Relaxed structures from a DFT study of interstitial H in amorphous In-Ga-Zn oxide (In:Ga:Zn = 1:3:6)

They can include metastable forms and reference structures, such as a clean host or a free molecule. Learned potentials proposed many of the starting structures, and made any amorphous part.

A periodic cell (Ga21HIn7O84Zn42, charge +1), relaxed in r2SCAN:
155
Lattice="12.533 0 0 0 12.533 0 0 0 12.533" pbc="T T T"
Zn 12.211 8.67 0.102
Zn 10.621 2.506 0.235
O 1.407 5.021 0.198
Ga 12.162 5.477 0.183
Ga 5.743 9.828 0.18
Zn 8.133 0.571 0.349
Zn 9.83 10.339 0.423
In 8.334 4.489 0.569
Zn 2.723 11.134 0.578
O 6.267 4.936 0.757
O 3.751 7.431 0.85
O 8.178 9.474 0.942
O 11.724 10.445 0.916
O 11.221 4.21 1.116
O 8.52 2.46 1.187
O 11.997 7.049 1.237
O 11.417 1.077 1.291
Zn 2.404 6.155 1.276
Zn 4.768 0.966 1.524
O 1.944 9.672 1.622
O 6.698 0.291 1.694
O 5.198 10.012 1.911
O 3.154 12.481 1.907
H 3.128 3.839 2.184
O 8.8 5.7 2.245
Zn 5.503 4.266 2.34
Zn 10.374 6.745 2.277
O 3.517 4.699 2.402
Zn 0.316 10.349 2.491
In 3.545 8.796 2.595
Zn 7.33 1.874 2.657
Zn 8.095 8.884 2.743
O 5.149 2.424 2.774
Zn 11.96 4.059 2.929
Zn 6.061 11.441 2.906
Ga 11.481 0.794 3.062
O 2.144 6.904 3.113
Zn 0.308 7.353 3.097
O 9.982 8.477 3.072
O 0.345 12.146 3.299
Ga 2.18 12.373 3.447
O 9.796 0.275 3.632
O 11.594 5.913 3.678
O 1.184 4.039 3.846
Ga 8.082 5.891 3.931
O 7.534 10.481 3.872
O 11.412 2.448 3.956
O 6.445 4.974 3.964
Ga 2.479 5.271 3.995
O 7.363 7.592 4.033
O 0.058 9.099 3.98
O 5.117 0.098 4.327
O 2.494 1.427 4.339
Ga 4.296 1.786 4.311
O 4.567 8.263 4.29
O 2.617 10.841 4.432
O 7.701 2.235 4.462
Zn 5.328 6.445 4.505
Ga 9.015 11.438 4.489
Zn 9.585 2.136 4.642
Ga 10.828 8.891 4.605
Zn 0.967 2.547 5.039
Zn 6.559 3.458 5.345
O 9.267 5.377 5.348
In 6.47 9.037 5.341
O 3.6 5.621 5.365
Ga 11.12 5.856 5.446
Zn 1.291 9.805 5.391
O 10.151 10.349 5.472
O 4.718 2.97 5.642
Zn 3.874 11.486 5.71
Zn 6.449 12.519 5.702
O 11.123 7.633 5.927
Zn 3.594 7.559 6.005
O 8.328 12.14 6.047
O 5.554 10.721 6.222
O 0.054 1.307 6.353
O 5.588 7.309 6.394
O 11.892 4.664 6.539
O 9.49 2.689 6.634
O 2.082 8.438 6.553
O 2.001 3.338 6.936
O 7.07 4.57 6.883
O 7.836 9.36 6.944
Ga 3.797 3.766 7.029
Ga 8.906 4.442 6.976
O 0.258 10.479 6.984
O 3.433 0.274 7.056
Zn 11.413 2.757 7.079
O 6.404 1.053 7.344
Ga 9.281 10.694 7.287
Ga 12.213 12.225 7.319
Zn 1.913 1.404 7.438
Zn 11.682 8.729 7.368
Ga 6.074 5.984 7.513
In 8.488 0.954 7.66
O 10.446 12.199 7.816
Zn 0.766 4.557 7.944
Zn 6.484 10.593 7.945
Ga 4.765 0.92 8.129
O 4.491 5.197 8.064
Zn 1.663 9.236 8.184
O 10.089 9.304 8.329
O 4.234 2.618 8.54
Zn 8.379 8.302 8.461
O 0.756 0.422 8.721
O 9.387 5.095 8.655
O 8.048 11.516 8.675
O 11.977 3.363 8.858
O 7.036 6.768 8.918
O 0.026 8.286 9.049
O 5.229 9.658 8.997
O 9.277 1.694 9.361
O 1.589 5.646 9.373
Zn 3.47 6.08 9.476
O 2.361 10.26 9.556
O 4.686 12.409 9.712
Zn 5.096 3.693 9.834
Ga 8.003 5.446 9.844
Zn 0.205 1.973 9.939
Zn 10.363 0.17 10.018
O 7.008 3.894 9.954
Zn 10.739 4.321 9.977
Zn 11.057 9.456 10.021
Ga 4.08 10.626 9.974
Zn 1.049 11.528 10.019
Zn 5.98 8.271 10.061
Ga 0.456 6.9 10.184
O 7.903 9.036 10.193
O 11.698 11.228 10.447
Ga 8.193 2.565 10.508
O 4.211 7.446 10.523
O 1.875 2.538 10.635
Zn 8.056 10.981 10.56
O 11.696 5.775 10.943
O 4.103 4.789 11.043
Ga 5.667 0.301 11.248
O 11.425 1.404 11.21
Zn 2.214 4.27 11.181
O 7.157 1.32 11.292
O 9.464 3.6 11.403
O 8.309 6.042 11.548
Zn 2.653 1.197 11.615
O 1.125 7.901 11.586
Zn 2.944 8.426 11.745
O 10.425 8.747 11.711
O 6.432 11.206 11.686
O 3.973 10.149 11.83
O 9.311 11.903 11.854
O 1.56 12.157 11.872
In 8.432 8.049 11.955
O 6.245 8.118 12.135
O 4.425 1.202 12.199
In 5.122 6.293 12.222
In 12.016 12.271 12.375

A periodic cell (Ga21HIn7O84Zn42, charge +1), relaxed in HSE06:
155
Lattice="12.533 0 0 0 12.533 0 0 0 12.533" pbc="T T T"
Zn 12.188 8.655 0.096
Zn 10.62 2.511 0.243
O 1.408 5.038 0.182
Ga 12.166 5.476 0.18
Ga 5.712 9.823 0.161
Zn 8.114 0.572 0.339
Zn 9.837 10.334 0.391
In 8.311 4.495 0.555
Zn 2.726 11.139 0.595
O 6.255 4.947 0.74
O 3.755 7.43 0.839
O 8.215 9.435 0.939
O 11.728 10.441 0.909
O 11.254 4.199 1.116
O 8.5 2.477 1.163
O 11.993 7.039 1.236
O 11.36 1.041 1.29
Zn 2.398 6.163 1.269
Zn 4.771 0.987 1.53
O 1.967 9.682 1.65
O 6.695 0.297 1.701
O 5.192 10.017 1.892
O 3.159 12.498 1.912
H 3.117 3.848 2.175
O 8.8 5.679 2.237
Zn 5.49 4.278 2.329
Zn 10.381 6.712 2.288
O 3.509 4.703 2.382
Zn 0.321 10.354 2.489
In 3.565 8.784 2.573
Zn 7.338 1.882 2.651
Zn 8.113 8.879 2.747
O 5.147 2.439 2.784
Zn 11.979 4.05 2.934
Zn 6.069 11.435 2.9
Ga 11.476 0.79 3.059
O 2.134 6.908 3.093
Zn 0.301 7.359 3.102
O 9.978 8.431 3.101
O 0.357 12.164 3.263
Ga 2.184 12.389 3.448
O 9.811 0.266 3.665
O 11.607 5.904 3.689
O 1.202 4.042 3.85
O 6.447 4.985 3.942
Ga 8.086 5.888 3.922
O 7.543 10.478 3.868
O 11.426 2.437 3.951
Ga 2.484 5.283 3.975
O 7.359 7.584 4.034
O 0.044 9.107 3.979
O 5.129 0.109 4.332
O 2.507 1.437 4.341
Ga 4.306 1.792 4.32
O 4.579 8.29 4.268
O 7.72 2.269 4.445
Zn 5.337 6.462 4.496
O 2.594 10.885 4.463
Ga 9.015 11.431 4.503
Ga 10.826 8.879 4.614
Zn 9.596 2.123 4.66
Zn 0.977 2.546 5.036
Zn 6.556 3.478 5.32
O 9.269 5.378 5.347
O 3.612 5.669 5.311
In 6.478 9.032 5.337
Zn 1.279 9.819 5.392
Ga 11.122 5.848 5.45
O 10.138 10.331 5.475
O 4.725 2.97 5.657
Zn 3.882 11.498 5.716
Zn 6.448 12.511 5.717
O 11.137 7.623 5.928
Zn 3.587 7.577 5.966
O 8.328 12.14 6.051
O 5.559 10.71 6.207
O 0.055 1.306 6.364
O 5.59 7.318 6.385
O 11.903 4.662 6.538
O 2.098 8.472 6.55
O 9.49 2.686 6.649
O 7.072 4.583 6.865
O 7.836 9.352 6.935
O 2.027 3.325 6.968
Ga 8.899 4.438 6.969
O 0.241 10.486 6.988
O 3.449 0.285 7.07
Zn 11.414 2.763 7.093
Ga 3.824 3.71 7.081
Ga 9.279 10.687 7.292
Ga 12.201 12.227 7.33
O 6.414 1.028 7.366
Zn 1.904 1.381 7.437
Zn 11.674 8.724 7.372
Ga 6.066 5.985 7.495
In 8.493 0.934 7.671
O 10.436 12.192 7.81
Zn 0.778 4.548 7.947
Zn 6.483 10.576 7.931
O 4.489 5.192 8.041
Ga 4.779 0.908 8.149
Zn 1.647 9.252 8.179
O 10.084 9.298 8.328
Zn 8.376 8.298 8.454
O 4.274 2.603 8.582
O 9.376 5.097 8.646
O 0.74 0.423 8.728
O 8.048 11.499 8.67
O 11.979 3.371 8.869
O 7.027 6.756 8.906
O 0.029 8.281 9.044
O 5.232 9.669 9.009
O 9.263 1.675 9.369
O 1.594 5.654 9.376
Zn 3.484 6.062 9.465
O 2.361 10.288 9.538
O 4.689 12.405 9.726
Ga 7.996 5.445 9.836
Zn 5.116 3.673 9.891
Zn 0.201 1.978 9.952
O 7.021 3.891 9.956
Zn 10.735 4.342 9.97
Zn 5.974 8.264 10.049
Zn 11.064 9.46 10.013
Ga 4.073 10.631 9.971
Zn 1.046 11.54 10.034
Zn 10.348 0.166 10.059
Ga 0.46 6.902 10.184
O 7.895 9.02 10.187
Ga 8.2 2.563 10.513
O 4.211 7.436 10.517
O 11.697 11.227 10.467
Zn 8.021 10.966 10.553
O 1.863 2.538 10.669
O 11.702 5.782 10.943
O 4.107 4.797 11.048
O 11.428 1.397 11.228
Zn 2.216 4.277 11.175
Ga 5.658 0.304 11.259
O 7.143 1.327 11.284
O 9.457 3.61 11.4
O 8.301 6.048 11.538
O 1.118 7.913 11.577
Zn 2.642 1.206 11.657
Zn 2.943 8.417 11.73
O 10.417 8.738 11.69
O 6.414 11.208 11.696
O 3.957 10.148 11.821
O 9.283 11.892 11.837
In 8.426 8.047 11.941
O 1.554 12.162 11.892
O 6.238 8.123 12.127
O 4.426 1.216 12.203
In 5.119 6.304 12.216
In 12.024 12.271 12.387

A periodic cell (Ga21HIn7O84Zn42, charge -1), relaxed in r2SCAN:
155
Lattice="12.533 0 0 0 12.533 0 0 0 12.533" pbc="T T T"
Zn 12.236 8.632 0.064
Ga 5.75 9.871 0.196
Zn 7.919 -0.001 0.265
Ga 12.351 5.509 0.257
Zn 10.486 2.582 0.358
O 1.629 5.139 0.383
Zn 9.85 10.214 0.365
In 8.227 4.678 0.482
Zn 2.722 11.122 0.539
O 9.029 6.514 0.932
O 3.822 7.463 0.887
O 8.128 9.572 0.906
O 11.712 10.428 0.865
O 6.204 4.975 0.952
O 11.424 4.188 1.119
O 11.266 1.041 1.291
O 8.625 2.824 1.326
O 12.106 7.081 1.272
Zn 4.786 0.965 1.493
Zn 2.724 6.06 1.609
O 1.913 9.688 1.575
O 6.753 0.304 1.742
O 3.115 12.53 1.833
O 5.131 10.126 1.895
Zn 10.349 6.731 2.236
Zn 0.281 10.347 2.445
Zn 5.463 4.199 2.479
Zn 7.464 1.947 2.563
In 3.492 8.866 2.6
Zn 8.107 8.851 2.662
O 5.105 2.371 2.765
Zn 12.024 4.062 2.954
O 3.967 5.291 3.013
H 9.062 5.277 2.992
Zn 6.049 11.461 2.951
Ga 11.456 0.804 3.059
Zn 0.284 7.344 3.111
O 9.964 8.458 3.102
O 0.33 12.159 3.226
O 2.097 6.973 3.334
Ga 2.162 12.377 3.387
O 9.798 0.25 3.675
O 11.519 5.909 3.683
O 1.23 4.029 3.856
O 7.318 7.528 3.9
O 7.525 10.445 3.851
O 11.383 2.451 3.954
Zn 5.312 6.487 4.049
O 0.042 9.148 3.961
O 6.516 4.927 4.112
Ga 8.122 5.845 4.095
Ga 2.483 5.289 4.173
O 4.556 8.292 4.237
O 5.066 0.087 4.327
Ga 4.24 1.788 4.297
O 2.616 10.819 4.329
O 2.452 1.384 4.351
O 7.659 2.108 4.46
Ga 8.988 11.407 4.49
Ga 10.835 8.897 4.602
Zn 9.558 2.102 4.659
Zn 0.967 2.55 5.078
In 6.451 8.962 5.282
Zn 6.538 3.358 5.375
Zn 1.294 9.813 5.358
Ga 11.106 5.882 5.477
O 10.126 10.332 5.484
O 4.64 2.989 5.62
O 9.246 5.558 5.624
Zn 3.847 11.43 5.666
Zn 6.434 12.524 5.662
O 3.153 5.515 5.85
O 11.236 7.665 5.92
Zn 3.6 7.468 5.972
O 8.295 12.105 6.053
O 5.56 7.168 6.195
O 5.543 10.675 6.157
O 12.512 1.277 6.338
O 11.873 4.648 6.525
O 2.235 8.588 6.525
O 9.489 2.664 6.652
O 1.881 3.248 6.923
Ga 3.632 3.902 6.911
O 7.072 4.431 6.927
O 7.808 9.295 6.899
O 3.395 0.185 7.036
O 0.253 10.514 6.963
Zn 11.423 2.749 7.108
Ga 8.91 4.407 7.055
O 6.373 1.08 7.291
Ga 9.236 10.664 7.276
Ga 12.179 12.244 7.336
Ga 6.043 5.899 7.355
Zn 11.684 8.804 7.362
Zn 1.929 1.377 7.493
In 8.451 0.934 7.664
O 10.404 12.171 7.826
Zn 0.749 4.593 7.912
Zn 6.437 10.525 7.873
Ga 4.721 0.935 8.051
O 4.55 5.108 8.122
Zn 1.672 9.241 8.17
O 10.055 9.284 8.314
Zn 8.377 8.207 8.404
O 4.031 2.569 8.467
O 7.984 11.456 8.641
O 9.355 5.08 8.73
O 7.009 6.737 8.705
O 0.709 0.477 8.756
O 11.96 3.404 8.885
O 0.026 8.328 9.031
O 5.264 9.624 9.037
O 1.61 5.792 9.165
O 9.212 1.627 9.392
Zn 3.472 6.015 9.513
O 2.38 10.356 9.473
O 4.757 12.396 9.637
Zn 5.038 3.65 9.665
Ga 7.786 5.328 9.69
O 6.959 3.674 9.76
Zn 10.335 0.143 10.017
Zn 0.163 2.039 10.017
Zn 10.747 4.382 10.043
Zn 11.037 9.441 10.016
Ga 4.091 10.622 9.954
Zn 1.029 11.54 10.014
Ga 0.515 6.923 10.143
Zn 6.017 8.193 10.06
O 7.943 8.867 10.193
O 11.689 11.22 10.42
O 4.253 7.386 10.54
Zn 8.039 10.792 10.474
Ga 8.192 2.537 10.57
O 1.772 2.566 10.887
O 4.188 4.727 11.038
O 11.86 5.742 10.996
Ga 5.676 0.361 11.161
O 11.336 1.423 11.227
O 7.502 6 11.333
O 9.393 3.713 11.38
O 7.177 1.338 11.463
Zn 2.433 4.157 11.531
O 1.173 7.962 11.512
Zn 2.593 1.159 11.742
O 10.435 8.672 11.671
O 6.474 11.276 11.711
O 9.305 11.751 11.729
Zn 3.01 8.346 11.812
O 3.983 10.167 11.802
O 1.493 12.133 11.884
In 8.418 7.884 12.033
O 4.412 1.164 12.165
In 5.265 6.282 12.199
O 6.23 8.206 12.156
In 11.941 12.286 12.364

A periodic cell (Ga21HIn7O84Zn42, charge -1), relaxed in HSE06:
155
Lattice="12.533 0 0 0 12.533 0 0 0 12.533" pbc="T T T"
Zn 12.22 8.615 0.061
Zn 7.902 -0.001 0.245
Ga 5.723 9.869 0.18
Ga 12.359 5.501 0.254
Zn 9.862 10.211 0.335
Zn 10.481 2.583 0.367
O 1.634 5.143 0.38
In 8.211 4.683 0.46
Zn 2.723 11.12 0.558
O 6.192 4.969 0.921
O 9.03 6.498 0.909
O 3.825 7.455 0.878
O 8.154 9.553 0.904
O 11.722 10.423 0.861
O 11.451 4.173 1.114
O 11.211 1.004 1.288
O 8.617 2.844 1.303
O 12.106 7.066 1.272
Zn 4.793 0.985 1.495
Zn 2.721 6.06 1.612
O 1.939 9.688 1.606
O 6.755 0.308 1.741
O 3.123 0.007 1.837
O 5.131 10.123 1.885
Zn 10.345 6.72 2.224
Zn 0.291 10.349 2.447
Zn 5.458 4.216 2.466
Zn 7.482 1.948 2.554
In 3.519 8.841 2.577
Zn 8.12 8.862 2.67
O 5.108 2.386 2.769
Zn 6.057 11.458 2.944
Zn 12.031 4.057 2.959
O 3.968 5.3 3.012
H 9.065 5.285 2.994
Ga 11.451 0.797 3.051
Zn 0.277 7.34 3.118
O 9.961 8.427 3.121
O 0.343 12.177 3.187
O 2.09 6.96 3.329
Ga 2.168 12.392 3.387
O 9.818 0.237 3.709
O 11.521 5.899 3.689
O 11.399 2.437 3.945
O 1.242 4.028 3.851
O 7.319 7.539 3.914
O 7.528 10.45 3.856
O 0.032 9.149 3.96
O 6.528 4.941 4.091
Ga 8.127 5.863 4.101
Zn 5.312 6.486 4.066
Ga 2.488 5.286 4.169
O 4.552 8.293 4.228
O 5.08 0.094 4.329
O 2.468 1.395 4.345
Ga 4.255 1.791 4.297
O 7.687 2.143 4.441
O 2.593 10.859 4.358
Ga 8.989 11.402 4.505
Ga 10.834 8.886 4.607
Zn 9.577 2.09 4.679
Zn 0.98 2.551 5.075
Zn 6.546 3.376 5.35
In 6.45 8.957 5.285
Zn 1.286 9.82 5.359
Ga 11.107 5.875 5.478
O 10.112 10.312 5.488
O 4.654 2.987 5.621
O 9.25 5.553 5.624
Zn 3.848 11.442 5.672
Zn 6.426 12.502 5.684
O 3.162 5.512 5.838
O 11.244 7.656 5.918
Zn 3.585 7.471 5.964
O 8.295 12.105 6.058
O 5.554 7.169 6.188
O 5.539 10.66 6.15
O 12.52 1.277 6.354
O 11.873 4.648 6.528
O 2.239 8.606 6.529
O 9.489 2.661 6.668
O 1.893 3.25 6.926
Ga 3.642 3.896 6.906
O 7.074 4.446 6.91
O 7.802 9.291 6.897
O 3.402 0.196 7.045
O 0.239 10.516 6.969
Zn 11.424 2.752 7.124
Ga 8.906 4.404 7.052
O 6.378 1.052 7.314
Ga 6.041 5.903 7.348
Ga 9.233 10.658 7.282
Ga 12.171 12.244 7.348
Zn 11.671 8.797 7.364
Zn 1.918 1.37 7.484
In 8.451 0.916 7.673
O 10.398 12.165 7.824
Zn 0.754 4.591 7.912
Zn 6.436 10.512 7.867
Ga 4.721 0.943 8.06
O 4.55 5.113 8.109
Zn 1.654 9.26 8.168
O 10.05 9.282 8.314
Zn 8.375 8.207 8.404
O 4.048 2.578 8.465
O 7.985 11.442 8.637
O 9.348 5.086 8.721
O 7.007 6.731 8.695
O 0.702 0.478 8.761
O 11.966 3.409 8.898
O 0.024 8.324 9.028
O 5.271 9.641 9.059
O 1.61 5.807 9.16
O 9.197 1.612 9.394
Zn 3.475 6.012 9.505
O 2.38 10.376 9.464
O 4.746 12.405 9.646
Zn 5.045 3.666 9.66
Ga 7.787 5.332 9.685
O 6.964 3.683 9.752
Zn 10.323 0.138 10.044
Zn 0.165 2.042 10.032
Zn 10.743 4.398 10.037
Zn 11.042 9.441 10.011
Ga 4.084 10.633 9.953
Zn 1.028 11.551 10.029
Ga 0.516 6.925 10.142
Zn 6.018 8.191 10.059
O 7.942 8.852 10.199
O 11.69 11.217 10.438
O 4.258 7.381 10.538
Zn 8.011 10.778 10.471
Ga 8.186 2.539 10.559
O 1.761 2.561 10.932
O 4.187 4.737 11.031
O 11.869 5.745 10.997
Ga 5.663 0.367 11.166
O 11.338 1.413 11.24
O 7.491 6.012 11.321
O 7.167 1.339 11.444
O 9.375 3.722 11.363
Zn 2.446 4.152 11.541
O 1.169 7.967 11.505
O 10.431 8.662 11.659
O 6.454 11.279 11.714
O 9.284 11.737 11.713
Zn 2.583 1.16 11.793
Zn 3.01 8.336 11.801
O 3.97 10.167 11.797
O 1.487 12.131 11.905
In 8.414 7.884 12.039
O 4.412 1.178 12.169
In 5.268 6.289 12.186
O 6.226 8.21 12.16
In 11.947 12.283 12.373

A periodic cell (Ga21In7O84Zn42), relaxed in r2SCAN:
154
Lattice="12.533 0 0 0 12.533 0 0 0 12.533" pbc="T T T"
Zn 12.277 8.673 0.05
Ga 12.344 5.513 0.223
Ga 5.775 9.879 0.202
Zn 7.922 0.003 0.256
Zn 10.488 2.583 0.341
O 1.607 5.11 0.349
Zn 9.871 10.238 0.378
In 8.249 4.688 0.494
Zn 2.727 11.123 0.537
O 6.178 4.895 0.803
O 3.798 7.46 0.876
O 8.12 9.616 0.904
O 11.743 10.448 0.852
O 11.372 4.229 1.09
O 12.12 7.095 1.231
O 11.295 1.066 1.28
O 8.803 6.542 1.256
O 8.664 2.876 1.391
Zn 4.789 0.969 1.477
Zn 2.675 6.066 1.563
O 1.924 9.684 1.58
O 6.756 0.316 1.725
O 3.135 12.524 1.832
O 5.146 10.125 1.9
Zn 10.378 6.868 2.178
Zn 5.413 4.184 2.328
Zn 7.454 1.954 2.549
Zn 0.286 10.35 2.451
In 3.518 8.864 2.588
Zn 8.188 8.938 2.676
O 5.151 2.374 2.754
Zn 11.967 4.068 2.914
O 3.893 5.186 2.93
Zn 6.045 11.484 2.943
Ga 11.464 0.804 3.045
O 10.093 8.652 2.978
Zn 0.293 7.377 3.074
O 0.34 12.163 3.231
O 2.093 6.953 3.307
Ga 2.174 12.384 3.379
O 11.462 5.948 3.612
O 9.804 0.263 3.662
O 11.394 2.454 3.944
O 1.138 4.06 3.879
O 7.518 10.492 3.853
O 6.526 5 3.983
O 0.087 9.147 3.979
Ga 2.432 5.267 4.133
O 7.596 7.709 4.087
Zn 5.044 6.315 4.156
O 4.598 8.223 4.203
O 5.076 0.108 4.326
O 2.461 1.416 4.314
Ga 4.253 1.804 4.276
O 2.637 10.833 4.335
O 7.675 2.142 4.445
Ga 7.91 6.018 4.507
Ga 8.993 11.432 4.493
Zn 9.569 2.11 4.639
Ga 10.858 8.945 4.577
Zn 0.942 2.53 5.04
Zn 6.545 3.382 5.312
In 6.433 9.017 5.293
Ga 11.171 5.896 5.421
Zn 1.322 9.83 5.371
O 9.327 5.403 5.461
O 10.125 10.348 5.487
O 4.675 3.011 5.591
Zn 6.438 0.016 5.665
O 3.337 5.534 5.704
Zn 3.845 11.481 5.671
O 11.163 7.673 5.891
Zn 3.63 7.52 6.011
O 8.296 12.124 6.055
O 5.603 7.188 6.198
O 5.527 10.704 6.175
O 0.007 1.284 6.338
O 11.859 4.674 6.526
O 2.224 8.57 6.54
O 9.501 2.65 6.642
O 7.135 4.605 6.749
O 1.912 3.302 6.89
Ga 3.675 3.907 6.896
O 7.797 9.326 6.928
O 3.395 0.239 7.027
Ga 8.955 4.384 7.034
O 0.252 10.504 6.96
Zn 11.435 2.744 7.095
O 6.382 1.105 7.295
Ga 9.238 10.676 7.28
Ga 12.189 12.237 7.334
Ga 6.047 5.952 7.413
Zn 11.656 8.793 7.351
Zn 1.917 1.416 7.473
In 8.458 0.935 7.673
O 10.414 12.181 7.824
Zn 0.753 4.595 7.908
Zn 6.439 10.561 7.89
Ga 4.727 0.958 8.053
O 4.549 5.142 8.105
Zn 1.648 9.244 8.18
O 10.054 9.3 8.328
O 4.074 2.612 8.446
Zn 8.366 8.262 8.449
O 0.722 0.471 8.741
O 9.391 5.09 8.681
O 7.994 11.479 8.656
O 7.026 6.755 8.756
O 11.974 3.399 8.863
O 0.003 8.331 9.021
O 5.276 9.638 9.045
O 1.61 5.812 9.14
O 9.23 1.651 9.385
Zn 3.463 6.036 9.513
O 2.385 10.349 9.476
O 4.754 12.413 9.634
Zn 5.061 3.68 9.671
O 6.992 3.73 9.719
Ga 7.866 5.364 9.704
Zn 10.343 0.148 10.011
Zn 0.174 2.026 9.994
Zn 10.761 4.359 10.029
Zn 11.018 9.431 10.041
Ga 4.095 10.634 9.954
Zn 1.029 11.534 10.007
Ga 0.506 6.928 10.124
Zn 6.034 8.231 10.094
O 7.956 8.884 10.248
O 11.691 11.21 10.422
O 4.265 7.404 10.533
Zn 8.053 10.807 10.486
Ga 8.193 2.555 10.55
O 1.805 2.555 10.815
O 4.173 4.75 11.014
O 11.845 5.748 10.968
Ga 5.682 0.377 11.157
O 11.35 1.429 11.212
O 9.407 3.704 11.379
O 7.707 6.024 11.363
O 7.181 1.363 11.453
Zn 2.427 4.141 11.497
O 1.18 7.961 11.492
Zn 2.611 1.155 11.698
O 10.431 8.652 11.718
O 6.478 11.291 11.71
O 9.321 11.768 11.735
Zn 3.009 8.376 11.79
O 3.999 10.172 11.804
O 1.511 12.135 11.872
In 8.426 7.89 12.121
O 4.421 1.194 12.154
In 5.219 6.305 12.2
O 6.237 8.189 12.185
In 11.963 12.302 12.354

A periodic cell (Ga21HIn7O84Zn42, charge +1), relaxed in r2SCAN:
155
Lattice="12.533 0 0 0 12.533 0 0 0 12.533" pbc="T T T"
Zn 12.195 8.674 0.061
Ga 5.671 9.849 0.15
Zn 10.686 2.525 0.232
Ga 12.36 5.516 0.205
Zn 8.054 0.546 0.256
O 1.622 5.128 0.376
Zn 9.813 10.367 0.36
In 8.312 4.428 0.543
Zn 2.692 11.107 0.572
O 6.251 4.815 0.773
O 3.795 7.5 0.897
O 8.207 9.484 0.942
O 11.688 10.456 0.881
O 8.73 2.371 1.089
O 11.401 4.207 1.07
O 12.014 7.072 1.228
O 11.606 1.14 1.299
Zn 4.776 0.823 1.602
Zn 2.69 6.088 1.592
O 1.874 9.674 1.615
O 6.723 0.397 1.78
O 5.112 10.12 1.873
O 3.028 12.506 1.898
O 8.843 5.564 2.238
Zn 10.413 6.611 2.242
Zn 5.527 4.21 2.41
H 3.569 2.848 2.509
Zn 0.228 10.338 2.476
Zn 8.041 1.541 2.721
O 4.452 2.503 2.725
Zn 8.104 8.82 2.707
In 3.471 8.89 2.655
Zn 12.136 4.019 2.864
O 4 5.292 2.928
Zn 6.115 11.423 2.884
Ga 11.396 0.78 3.045
Zn 0.301 7.347 3.066
O 9.929 8.295 3.115
O 9.635 0.16 3.291
O 2.107 6.956 3.318
O 0.222 12.093 3.382
Ga 2.063 12.333 3.441
O 11.655 5.837 3.657
O 1.346 3.948 3.771
O 7.514 10.415 3.844
O 11.387 2.451 3.923
Ga 8.108 5.816 3.915
O 7.277 7.493 3.907
O 6.517 4.874 3.999
O 0.001 9.091 3.961
Ga 2.531 5.276 4.141
Zn 5.311 6.466 4.069
O 5.141 0.163 4.271
O 4.556 8.266 4.267
O 7.848 2.313 4.428
O 2.612 10.777 4.352
Ga 8.992 11.421 4.415
O 2.363 1.304 4.464
Ga 4.135 1.693 4.513
Ga 10.79 8.842 4.591
Zn 9.685 2.571 4.749
Zn 0.933 2.588 5.102
O 9.311 5.304 5.327
In 6.441 8.95 5.297
Zn 6.572 3.393 5.37
Ga 11.162 5.824 5.417
Zn 1.258 9.763 5.351
O 10.119 10.339 5.405
O 4.69 3.003 5.628
Zn 3.818 11.377 5.701
Zn 6.417 12.457 5.693
O 3.244 5.496 5.799
O 11.119 7.599 5.924
Zn 3.625 7.456 6.02
O 8.32 12.147 5.968
O 5.531 10.679 6.155
O 12.501 1.301 6.346
O 5.588 7.204 6.283
O 11.92 4.606 6.491
O 2.198 8.528 6.511
O 9.514 2.741 6.724
O 1.937 3.257 6.929
Ga 3.688 3.922 6.944
O 7.102 4.536 6.895
O 7.808 9.325 6.888
O 0.231 10.487 6.94
O 3.477 0.282 6.955
Ga 8.926 4.493 7.035
Zn 11.437 2.737 7.188
Ga 9.243 10.684 7.231
O 6.402 1.1 7.264
Zn 11.66 8.749 7.338
Ga 12.179 12.228 7.3
Zn 1.927 1.359 7.43
Ga 6.086 5.96 7.472
In 8.483 0.943 7.613
O 10.403 12.179 7.778
Zn 0.787 4.597 7.9
Zn 6.438 10.533 7.894
Ga 4.764 0.975 8.075
Zn 1.656 9.225 8.143
O 4.563 5.166 8.155
O 10.053 9.308 8.288
Zn 8.362 8.29 8.432
O 4.145 2.634 8.485
O 7.983 11.5 8.6
O 0.732 0.453 8.713
O 9.429 5.179 8.686
O 12.017 3.419 8.908
O 7.042 6.775 8.877
O 0 8.341 9.021
O 5.204 9.637 8.992
O 1.606 5.815 9.161
O 9.243 1.651 9.347
Zn 3.457 6.047 9.531
O 2.351 10.331 9.453
Zn 5.111 3.736 9.694
O 4.697 12.423 9.652
Ga 7.997 5.468 9.845
O 7.025 3.905 9.887
Ga 4.053 10.64 9.936
Zn 10.335 0.167 10.031
Zn 0.232 2.012 9.977
Zn 10.784 4.39 10.023
Zn 11.037 9.472 9.981
Zn 1.014 11.527 9.986
Ga 0.497 6.942 10.124
Zn 5.955 8.244 10.055
O 7.867 9.03 10.166
O 11.67 11.241 10.431
Ga 8.195 2.584 10.471
Zn 7.992 10.971 10.492
O 4.229 7.407 10.577
O 1.82 2.544 10.87
O 11.841 5.766 10.972
O 4.181 4.76 11.068
Ga 5.63 0.328 11.203
O 11.405 1.408 11.204
O 7.092 1.396 11.278
O 9.45 3.65 11.36
Zn 2.431 4.146 11.514
O 1.121 7.954 11.535
O 8.207 6.057 11.569
Zn 2.626 1.146 11.747
O 10.41 8.748 11.666
O 6.422 11.25 11.705
Zn 2.947 8.371 11.806
O 3.938 10.152 11.789
O 9.253 11.899 11.777
O 1.54 12.101 11.845
In 8.418 8.07 11.941
O 6.243 8.148 12.16
O 4.411 1.106 12.276
In 5.161 6.291 12.278
In 12.026 12.286 12.368
